BaSrScNbO6 (R3)

BaSrScNbO6 was derived from Ba2ScBiO6 (R-3; itself a constructed crystal) by replacing 50% of the Ba by Sr in an ordered pattern, then replacing Bi by Nb.

Structure relaxed by HSE06 in the program VASP. Relaxed separately: r2SCAN (VASP), the machine-learned potential MACE-MPA-0 and LAK (VASP).

Computing times, on virtual CPUs of a shared Intel Xeon server
Method | k-points | One run
HSE06 (VASP) | 3×3×3 | 5.4 min on 16 CPUs
r2SCAN (VASP) | 6×6×6 | 3.9 min on 2 CPUs
LAK (VASP) | 6×6×6 | 3.9 min on 4 CPUs
DD-r2SCANH (VASP) | 3×3×3 | 4.5 min on 12 CPUs
G0W0@r2SCAN (VASP) | 4×4×4 | 34 min on 16 CPUs
MACE-MPA-0 | n/a | under 1 s on 1 CPU
One run is the wall time to compute the 10-atom cell from scratch, at fixed geometry with those k-points, plus any analysis of its bands, orbitals and charges, which differs between methods. One run of DD-r2SCANH (VASP) leaves out the run for its permittivity. Semilocal runs correct the energies, forces and stresses of HSE06 (VASP) for a coarse k-mesh, and a single run's time leaves them out.

The HSE06 k-mesh is coarse, which can put its gap about 0.05 eV off. A review of the runs doubts the harmonic-mean electron mass from LAK (VASP), as the result may have an error that comes from the set-up or the analysis.

The crystal is trigonal (R3). Its primitive cell in extended XYZ format, in Å:
10
Lattice="2.8813 1.6635 4.6973 -2.8813 1.6635 4.6973 0 -3.327 4.6973" pbc="T T T"
O -1.379 -1.044 8.253
O 1.42 0.97 5.837
O 1.594 -0.673 8.253
O -1.55 0.745 5.837
O -0.215 1.717 8.253
O 0.13 -1.714 5.837
Sc 0 0 7.049
Sr 0 0 3.524
Ba 0 0 10.57
Nb 0 0 0

Property | Method and value
Band gap (eV) | HSE06 gives 4.45, r2SCAN gives 3.37, LAK gives 3.37
Formation energy (eV/atom) | HSE06 gives −3.289, r2SCAN gives −3.459, MACE-MPA-0 gives −3.223, LAK gives −3.417
Volume per atom (Å³) | HSE06 gives 13.51, r2SCAN gives 13.63, MACE-MPA-0 gives 14.05, LAK gives 14.08
Harmonic-mean electron mass (m_e) | HSE06 gives 0.657
Highest TO phonon at Γ (cm⁻¹) | MACE-MPA-0 gives 766

In HSE06 the gap is nearly direct; the valence edge is mainly O p; the conduction edge is mainly Nb d and Sc d. In Quantum ESPRESSO, PBEsol gives a harmonic-mean electron mass of 0.791 m_e (while in VASP it gives 0.678 m_e).

At 0 K, PBEsol in the program VASP finds it unstable, with imaginary vibration at the zone centre (down to 34i cm⁻¹).